Relaxed structures: I4/mcm Ta2Si(112) on R-3m Sb2Te3(0001)

3 cells of Ta2Si(112) on 8 of Sb2Te3(0001), with [1-10] along [1-210]; the film is strained by −1.6% and −1.7% in the plane and +1.1% along its normal. The learned potential PET-MAD placed the film on the substrate, for up to three pairs of terminations. DFT then relaxed up to 6 Å on each side of the interface, with the rest of the substrate held and the rest of the film rigid, and the same atoms of each slab alone.

The strained slab of I4/mcm Ta2Si(112) alone (36 Si and 72 Ta atoms), relaxed in r2SCAN+rVV10:
108
Lattice="8.5641 0 0 0 14.8335 0 0 0 25.6" pbc="T T F"
Si 0.002 4.196 6.598
Si 4.443 4.181 6.605
Si 0.002 9.141 6.598
Si 4.443 9.126 6.605
Si 0.002 14.085 6.598
Si 4.443 14.07 6.605
Ta 0.869 1.715 6.898
Ta 3.564 1.705 6.907
Ta 3.564 6.649 6.907
Ta 0.869 6.66 6.898
Ta 0.869 11.604 6.898
Ta 3.564 11.594 6.907
Ta 6.508 2.865 7.565
Ta 6.508 7.81 7.565
Ta 6.508 12.755 7.565
Ta 2.222 4.24 8.013
Ta 2.222 9.184 8.013
Ta 2.222 14.129 8.013
Ta 5.102 0.58 8.896
Ta 7.912 0.584 8.897
Si 0.114 3.063 8.937
Si 4.333 3.06 8.932
Ta 5.102 5.524 8.896
Ta 7.912 5.529 8.896
Si 0.114 8.008 8.937
Si 4.333 8.004 8.932
Ta 5.102 10.469 8.896
Ta 7.912 10.473 8.896
Si 4.333 12.949 8.932
Si 0.114 12.952 8.937
Ta 2.224 1.684 9.645
Ta 2.224 6.628 9.645
Ta 2.224 11.573 9.645
Ta 6.501 3.056 10.385
Ta 6.501 8 10.385
Ta 6.501 12.945 10.385
Si 0.07 1.794 11.115
Si 4.376 1.776 11.123
Ta 3.627 4.25 11.104
Ta 0.823 4.269 11.107
Si 0.07 6.738 11.115
Si 4.376 6.72 11.123
Ta 0.823 9.213 11.107
Ta 3.627 9.194 11.104
Si 0.07 11.683 11.115
Si 4.376 11.665 11.123
Ta 3.627 14.139 11.104
Ta 0.823 14.158 11.107
Ta 6.529 0.483 11.85
Ta 6.529 5.428 11.85
Ta 6.529 10.372 11.85
Ta 2.204 1.845 12.595
Ta 2.204 6.79 12.595
Ta 2.204 11.734 12.595
Si 4.35 0.535 13.317
Si 0.099 0.553 13.334
Ta 5.134 2.992 13.333
Ta 7.867 3.044 13.313
Si 0.099 5.497 13.334
Si 4.35 5.479 13.317
Ta 5.134 7.936 13.333
Ta 7.867 7.989 13.313
Si 0.099 10.442 13.334
Si 4.35 10.424 13.317
Ta 5.134 12.881 13.333
Ta 7.867 12.933 13.313
Ta 2.22 4.205 14.008
Ta 2.22 9.15 14.008
Ta 2.22 14.094 14.008
Ta 6.503 0.639 14.816
Ta 6.503 5.583 14.816
Ta 6.503 10.528 14.816
Ta 0.823 1.829 15.516
Ta 3.617 1.818 15.508
Si 0.044 4.282 15.516
Si 4.401 4.274 15.511
Ta 0.823 6.773 15.516
Ta 3.617 6.763 15.508
Si 0.044 9.226 15.516
Si 4.401 9.218 15.511
Ta 0.823 11.718 15.516
Ta 3.617 11.707 15.508
Si 0.044 14.171 15.516
Si 4.401 14.163 15.511
Ta 6.508 2.981 16.265
Ta 6.508 7.926 16.265
Ta 6.508 12.87 16.265
Ta 2.224 4.317 16.864
Ta 2.224 9.261 16.864
Ta 2.224 14.206 16.864
Ta 5.117 0.643 17.692
Ta 7.895 0.654 17.693
Ta 5.117 5.588 17.692
Ta 7.895 5.598 17.693
Ta 5.117 10.532 17.692
Ta 7.895 10.543 17.693
Si 4.269 3.108 17.841
Si 4.269 8.052 17.841
Si 4.269 12.997 17.841
Si 0.178 3.121 17.86
Si 0.178 8.066 17.86
Si 0.178 13.01 17.86
Ta 2.219 1.64 18.129
Ta 2.219 6.585 18.129
Ta 2.219 11.529 18.129
Ta 6.5 3.013 18.921
Ta 6.5 7.958 18.921
Ta 6.5 12.902 18.921
